Relaxed structures: amorphous Fe79P16Si5

A learned potential made each cell by melting and quenching, and DFT then relaxed it at 0 K.

A cell of the glass, with its volume free (Fe79P16Si5), relaxed in r2SCAN:
100
Lattice="10.6205 0 0 0 10.6205 0 0 0 10.6205" pbc="T T T"
Fe 1.116 6.163 0.016
P 2.674 7.804 0.034
Fe 4.769 3.181 0.141
Fe 9.279 10.55 0.144
Fe 9.805 2.634 0.198
Si 3.17 1.506 0.29
Fe 7.382 1.626 0.5
Fe 3.501 5.572 0.515
Fe 0.773 8.899 0.496
Fe 1.72 3.474 0.556
Fe 3.236 9.843 0.866
Fe 0.904 0.707 1.06
P 5.407 9.535 1.104
P 10.439 4.748 1.492
Fe 5.859 5.495 1.533
Fe 8.494 6.22 1.626
Fe 5.135 1.109 1.796
P 6.182 3.189 1.839
Fe 6.648 7.78 1.916
Fe 0.105 7.112 2.041
Fe 3.887 7.693 2.046
Fe 8.429 3.727 2.142
Fe 9.212 1.242 2.16
Fe 7.259 10.339 2.229
Fe 3.547 3.259 2.285
Fe 9.495 9.239 2.292
Fe 2.657 0.967 2.618
Fe 0.572 2.799 2.589
Fe 1.724 5.073 2.697
P 3.931 5.502 2.816
Fe 1.767 9.182 2.762
Fe 4.667 9.601 3.318
Si 0.45 0.481 3.425
Fe 7.177 1.994 3.476
Fe 9.829 5.123 3.734
Fe 5.436 4.032 3.791
Fe 7.407 5.973 3.793
P 4.451 1.309 3.926
Si 1.154 7.03 4.098
Fe 5.215 6.95 4.054
Fe 7.149 8.616 4.106
Fe 9.431 2.491 4.255
Fe 9.332 7.636 4.281
Fe 8.824 10.608 4.338
Fe 3.166 8.221 4.641
Fe 6.295 0.234 4.658
Fe 2.905 2.701 4.734
Si 0.841 3.74 4.772
Fe 2.838 5.406 4.835
Fe 0.516 9.251 4.893
Fe 2.609 10.601 4.911
Fe 7.562 3.873 5.146
Fe 0.493 1.454 5.663
P 5.614 5.103 5.673
P 8.79 5.808 5.75
Fe 5.374 2.302 5.773
Fe 5.222 9.013 5.75
Fe 0.35 5.7 5.909
Fe 8.084 1.577 6.231
Fe 6.941 7.046 6.197
Fe 1.609 7.622 6.437
Fe 7.694 9.458 6.383
P 9.788 10.279 6.421
Fe 9.613 3.672 6.505
Fe 4.339 6.807 6.493
Fe 3.925 3.967 6.693
P 6.061 0.413 6.932
Si 2.723 1.545 6.853
Fe 1.491 3.518 7.038
P 2.409 5.611 7.121
Fe 9.748 7.688 7.092
P 3.275 8.983 7.079
Fe 1.318 10.235 7.276
Fe 6.533 3.826 7.425
Fe 10.122 1.43 7.972
Fe 8.264 5.621 8.114
Fe 5.364 9.238 8.191
Fe 0.443 5.859 8.325
P 5.801 6.855 8.31
Fe 7.612 8.165 8.399
Fe 4.066 2.423 8.586
Fe 9.503 9.601 8.559
Fe 7.579 0.395 8.721
Fe 8.415 2.921 8.722
Fe 3.307 6.979 8.681
P 0.055 3.603 8.823
Fe 1.109 8.247 8.769
Fe 3.158 10.602 8.845
Fe 1.617 1.943 9.142
Fe 2.567 4.425 9.136
P 6.267 2.415 9.196
Fe 5.145 4.945 9.284
P 0.689 10.536 9.498
Fe 5.237 0.45 9.982
Fe 9.452 5.064 10.131
Fe 7.165 6.508 10.221
Fe 9.434 7.671 10.255
Fe 5.023 7.642 10.375
Fe 7.232 4.133 10.531
Fe 7.304 9.279 10.491

A cell of the glass, with its volume free (Fe79P16Si5), relaxed in r2SCAN:
100
Lattice="10.604 0 0 0 10.604 0 0 0 10.604" pbc="T T T"
Fe 5.623 1.765 0.033
Fe 1.892 7.058 0.335
Fe 9.623 6.853 0.44
Fe 8.452 8.964 0.469
Fe 0.375 4.733 0.704
Fe 7.071 6.559 0.681
Fe 4.828 10.158 0.662
Fe 9.715 2.619 0.784
Fe 2.14 9.597 0.775
P 2.743 4.967 1.252
P 3.963 8.128 1.313
Fe 3.129 1.407 1.408
Fe 7.003 0.062 1.628
P 9.196 0.496 1.631
Fe 7.353 2.532 1.694
Fe 0.825 0.808 1.938
Fe 10.52 8.892 1.851
Fe 4.645 3.585 1.966
Fe 8.767 5.172 2.005
Fe 6.248 8.399 2.017
P 6.586 4.659 2.248
Fe 4.79 6.159 2.172
Fe 1.628 3.165 2.274
Si 5.22 1.296 2.359
Fe 0.254 6.507 2.518
Si 8.568 7.714 2.567
Fe 3.535 10.122 2.909
Fe 2.326 7.622 2.972
Fe 9.829 2.158 3.292
P 1.316 9.698 3.294
P 10.421 4.386 3.4
Fe 3.096 5.061 3.555
Fe 6.793 6.395 3.615
Fe 6.012 10.136 3.758
Fe 8.55 10.35 3.783
Fe 3.889 2.564 3.954
Fe 8.055 3.907 4.018
Fe 4.534 8.185 3.965
Fe 1.941 1.175 4.099
Fe 6.674 1.876 4.115
Fe 9.113 6.164 4.344
Fe 5.564 4.32 4.387
Fe 10.325 8.292 4.392
Fe 1.496 3.571 4.7
Fe 7.589 8.268 4.814
Fe 0.905 5.922 4.88
Fe 0.077 0.126 5.111
Si 3.061 6.818 5.192
Fe 2.254 9.106 5.207
Fe 4.173 0.254 5.379
Si 8.851 1.614 5.41
Fe 5.394 6.704 5.656
Fe 9.744 4.09 5.783
P 5.574 9.084 5.781
P 2.822 2.203 5.936
Fe 3.413 4.588 5.967
Fe 6.807 0.472 6.119
Fe 7.569 5.753 6.209
Fe 7.301 3.137 6.267
Fe 8.829 9.758 6.327
Fe 0.46 2.137 6.415
Fe 5.007 2.444 6.437
Fe 9.559 7.15 6.592
P 5.606 4.712 6.699
P 0.343 9.155 6.73
Fe 1.402 7.236 6.772
Fe 2.279 0.216 6.984
Fe 3.773 8.351 7.01
Fe 1.088 4.763 7.201
Fe 7.005 8.236 7.26
Fe 9.128 1.253 7.836
P 9.258 5.146 7.799
Fe 5.015 10.262 7.952
Fe 2.451 2.73 8.078
Fe 6.681 1.832 8.284
Fe 5.467 6.563 8.306
P 7.422 10.246 8.268
Fe 7.087 4.425 8.437
P 0.828 1.189 8.534
Fe 4.255 4.367 8.492
Si 2.846 6.629 8.511
Fe 1.725 8.995 8.561
P 4.455 1.846 8.668
Fe 9.296 8.907 8.694
Fe 10.434 3.396 8.873
Fe 8.006 6.826 8.911
Fe 0.244 6.463 8.954
Fe 3.933 8.591 9.533
Fe 2.937 0.482 9.624
Fe 1.993 4.736 9.592
Fe 6.392 8.637 9.861
P 7.745 2.841 9.989
Fe 8.807 4.791 10.134
Fe 8.119 0.658 10.156
Fe 10.556 0.153 10.305
P 0.273 8.519 10.263
Fe 3.636 3.197 10.447
Fe 4.228 6.076 10.428
Fe 1.342 2.348 10.479
Fe 5.959 4.405 10.57

A cell of the glass, with its volume free (Fe79P16Si5), relaxed in r2SCAN:
100
Lattice="10.5739 0 0 0 10.5739 0 0 0 10.5739" pbc="T T T"
Fe 0.589 3.744 0.033
Fe 1.671 7.96 0.087
Fe 0.35 10.312 0.244
Fe 7.665 4.678 0.373
Fe 5.843 6.69 0.492
Fe 4.954 0.813 0.641
Fe 6.805 9.059 0.954
Fe 2.724 10.106 0.997
P 1.374 1.673 1.056
Fe 3.021 3.358 1.062
Fe 9.659 1.959 1.416
Fe 9.962 7.989 1.36
Fe 5.457 3.051 1.577
P 9.114 10.12 1.673
Fe 7.166 0.798 1.848
Fe 4.198 5.406 1.814
Fe 1.271 6.054 1.815
Fe 7.891 6.537 1.942
Fe 9.747 4.521 1.999
Fe 3.446 7.664 2.03
Si 7.781 3.153 2.219
P 1.356 8.6 2.277
Fe 4.795 9.708 2.388
Fe 0.732 0.169 2.603
Fe 3.112 1.351 2.612
Si 5.812 7.57 2.705
Fe 1.145 3.132 2.862
Fe 6.292 5.006 2.865
P 5.308 1.28 2.971
P 9.784 6.607 3.145
Fe 8.38 8.573 3.228
P 2.554 4.94 3.371
Fe 8.843 0.531 3.688
Fe 4.198 3.379 3.69
Fe 2.754 9.712 3.745
Fe 9.359 2.972 4.021
Fe 2.014 7.257 4.078
Fe 6.575 9.925 4.106
P 0.262 1.411 4.243
Fe 6.763 2.481 4.191
Fe 4.452 6.114 4.213
Fe 8.294 4.953 4.287
Fe 0.458 5.156 4.326
Fe 6.873 6.876 4.618
Fe 0.348 9.395 4.678
Fe 4.747 8.542 4.797
Fe 4.487 0.586 4.924
Fe 2.17 1.215 5.266
Fe 9.362 7.12 5.331
Fe 5.793 4.354 5.471
Fe 8.553 9.35 5.547
P 7.684 0.975 5.683
Fe 0.651 3.215 5.69
Fe 2.769 4.954 5.808
P 3.972 2.797 5.87
P 3.248 7.306 5.934
Fe 9.888 0.976 6.237
Fe 8.267 3.232 6.244
Fe 2.401 9.376 6.188
Fe 0.968 6.884 6.309
Si 9.903 5.021 6.548
Fe 7.564 5.531 6.6
Fe 5.163 6.454 6.693
Fe 6.96 7.964 6.691
Fe 6.146 10.226 6.666
Fe 5.872 2.052 6.757
Fe 10.567 9.072 7.1
P 1.356 0.736 7.322
Fe 3.745 0.698 7.307
Fe 2.4 2.855 7.367
Fe 4.426 8.875 7.685
Fe 4.248 4.541 7.804
Fe 8.981 7.076 7.88
Fe 8.305 9.838 7.881
Fe 7.928 1.686 8.043
Fe 10.57 2.879 7.997
Fe 2.847 6.953 8.058
Si 6.594 3.706 8.243
Fe 1.235 4.997 8.16
Fe 10.226 0.527 8.717
Fe 8.875 4.492 8.748
Si 0.687 7.296 8.651
Fe 6.754 5.918 8.762
Fe 1.846 9.511 8.782
P 4.789 6.791 9.038
Fe 6.017 0.153 9.062
Fe 6.712 8.427 9.072
Fe 4.699 2.287 9.208
P 2.765 3.711 9.41
P 3.77 0.015 9.46
Fe 2.055 1.522 9.477
Fe 9.659 8.71 9.606
P 9.305 2.414 9.835
Fe 8.299 0.196 10.203
Fe 5.138 4.474 10.184
Fe 7.034 2.384 10.325
Fe 2.756 5.844 10.304
P 8.136 6.995 10.269
Fe 10.239 5.971 10.358
Fe 4.239 8.573 10.373

A cell of the glass, with its volume free (Fe79P16Si5), relaxed in r2SCAN:
100
Lattice="10.5948 0 0 0 10.5948 0 0 0 10.5948" pbc="T T T"
Fe 3.761 3.907 0.036
Fe 1.492 2.202 0.157
Fe 7.898 5.178 0.184
Fe 8.95 7.792 0.172
Fe 1.861 10.527 0.282
Fe 4.901 7.786 0.408
Fe 1.247 4.604 0.582
Fe 9.565 3.49 0.748
Si 3.116 6.192 0.721
Fe 4.149 10.021 0.808
Fe 9.541 10.353 0.767
Fe 6.192 3.11 0.916
Fe 5.415 5.427 0.86
Fe 0.847 6.952 0.981
Fe 6.986 9.688 1.003
Fe 8.062 1.615 1.094
Fe 3.861 1.706 1.373
Fe 7.067 7.222 1.737
Fe 0.116 1.612 2.014
P 2.248 3.148 2.041
Fe 9.384 6.014 2.123
Fe 2.899 8.237 2.245
P 8.716 8.748 2.319
P 5.296 8.78 2.332
Fe 0.397 9.259 2.291
Fe 5.755 0.577 2.498
Fe 7.202 4.747 2.516
Fe 2.305 0.301 2.759
Fe 2.897 5.289 2.833
Fe 4.767 3.539 2.949
Fe 0.539 4.511 2.878
Fe 8.343 0.355 3.089
Fe 5.115 6.433 3.085
Si 6.983 2.44 3.21
Fe 9.092 3.364 3.181
Fe 0.928 7.014 3.47
Fe 6.864 8.815 3.939
P 4.11 1.279 3.976
Fe 10.559 0.383 4.135
P 7.515 6.564 4.061
Fe 4.305 9.456 4.248
Fe 2.211 2.879 4.267
Fe 3.187 7.109 4.538
Fe 9.67 8.467 4.458
Fe 1.664 9.143 4.457
Fe 6.429 4.322 4.819
Fe 9.724 5.935 4.763
Fe 4 4.663 5.012
Si 1.61 5.293 5.019
Fe 6.241 1.096 5.056
Fe 0.01 3.582 5.054
Fe 8.509 1.915 5.183
Si 8.236 10.244 5.25
Fe 2.428 0.588 5.407
Fe 5.516 7.251 5.388
P 8.646 4.073 5.814
P 0.586 1.692 5.895
Fe 4.281 2.388 6.021
Fe 1.154 7.448 6.102
Fe 3.397 8.795 6.387
Fe 7.59 5.867 6.508
Fe 5.679 9.712 6.495
Fe 7.66 8.503 6.577
Fe 10.276 10.184 6.637
Fe 1.907 3.646 6.728
P 9.622 7.561 6.743
P 5.401 5.282 6.789
Fe 3.218 6.05 6.759
Fe 6.851 3.091 7.043
Fe 0.024 5.344 7.138
P 3.573 0.345 7.255
Fe 9.585 2.542 7.292
Fe 7.93 0.549 7.378
Fe 5.739 7.402 7.803
Fe 5.614 1.124 7.896
Fe 4.105 3.907 7.944
Fe 1.489 1.47 7.972
P 2.641 7.648 8.14
Fe 1.616 9.748 8.26
Si 8.602 4.512 8.41
Fe 8.357 6.872 8.551
Fe 0.371 7.521 8.632
Fe 9.274 9.27 8.656
Fe 6.32 4.933 8.911
Fe 4.228 9.442 8.933
P 2.25 3.347 9.017
Fe 1.863 5.595 9.04
Fe 6.693 9.211 8.961
Fe 0.031 3.495 9.146
Fe 4.262 6.218 9.219
Fe 10.1 1.029 9.267
Fe 7.781 2.523 9.317
P 5.482 2.859 9.346
Fe 3.504 1.252 9.412
P 7.963 0.289 9.753
Fe 10.067 5.705 9.947
P 6.672 7.003 10.008
Fe 2.504 8.181 10.292
P 0.347 8.976 10.309
Fe 5.797 0.857 10.416
